Relaxed crystal structures

Y2AlCrO6 (P21/c), relaxed in r2SCAN+U:
{"group": "P2_1/c", "cell": {"a": 5.217, "b": 5.436, "c": 9.102, "beta": 124.9}, "sites": [["Y", "4e", 0.2349, 0.0612, 0.7499], ["Cr", "2a", 0, 0, 0], ["Al", "2d", 0.5, 0, 0.5], ["O", "4e", 0.1557, 0.1964, 0.451], ["O", "4e", 0.2553, 0.7069, 0.449], ["O", "4e", 0.3518, 0.0293, 0.2558]]}

Sc2AlCrO6 (R3), relaxed in r2SCAN+U:
{"group": "R3", "cell": {"a": 5.115, "c": 26.94}, "sites": [["Cr", "3a", 0, 0, 0.001], ["Cr", "3a", 0, 0, 0.249], ["Al", "3a", 0, 0, 0.5007], ["Al", "3a", 0, 0, 0.7531], ["Sc", "3a", 0, 0, 0.143], ["Sc", "3a", 0, 0, 0.3953], ["Sc", "3a", 0, 0, 0.647], ["Sc", "3a", 0, 0, 0.8945], ["O", "9b", 0.942, 0.6432, 0.0385], ["O", "9b", 0.3528, 0.0503, 0.2861], ["O", "9b", 0.949, 0.6562, 0.5345], ["O", "9b", 0.348, 0.0591, 0.7868]]}

ScAl2CrO6 (R3), relaxed in r2SCAN+U:
{"group": "R3", "cell": {"a": 4.966, "c": 26.782}, "sites": [["Cr", "3a", 0, 0, 0.3262], ["Cr", "3a", 0, 0, 0.6722], ["Sc", "3a", 0, 0, 0.0705], ["Sc", "3a", 0, 0, 0.5675], ["Al", "3a", 0, 0, 0.1751], ["Al", "3a", 0, 0, 0.8249], ["Al", "3a", 0, 0, 0.429], ["Al", "3a", 0, 0, 0.9255], ["O", "9b", 0.6801, -0.0086, 0.1281], ["O", "9b", 0.2757, 0.9719, 0.377], ["O", "9b", 0.6758, 0.9791, 0.625], ["O", "9b", 0.2712, 0.9621, 0.8742]]}

GaAl2CrO6 (R3), relaxed in r2SCAN+U:
{"group": "R3", "cell": {"a": 4.864, "c": 26.592}, "sites": [["Cr", "3a", 0, 0, 0.326], ["Cr", "3a", 0, 0, 0.6731], ["Ga", "3a", 0, 0, 0.8204], ["Ga", "3a", 0, 0, 0.5706], ["Al", "3a", 0, 0, 0.0745], ["Al", "3a", 0, 0, 0.4257], ["Al", "3a", 0, 0, 0.1756], ["Al", "3a", 0, 0, 0.9239], ["O", "9b", 0.6927, 0.986, 0.1247], ["O", "9b", 0.3097, 0.0078, 0.3773], ["O", "9b", 0.6829, 0.9867, 0.6237], ["O", "9b", 0.2966, 0.9848, 0.8745]]}

GaAl2CrO6 (Cm), relaxed in r2SCAN+U:
{"group": "Cm", "cell": {"a": 12.068, "b": 2.964, "c": 5.735, "beta": 103.57}, "sites": [["Ga", "2a", 0.0905, 0, 0.7946], ["Al", "2a", 0.9079, 0, 0.1979], ["Cr", "2a", 0.3363, 0, 0.6679], ["Al", "2a", 0.6529, 0, 0.3094], ["O", "2a", 0.1577, 0, 0.1131], ["O", "2a", 0.8335, 0, 0.8933], ["O", "2a", 0.1671, 0, 0.5482], ["O", "2a", 0.8207, 0, 0.4153], ["O", "2a", 0.4909, 0, 0.2493], ["O", "2a", 0.5014, 0, 0.7382]]}
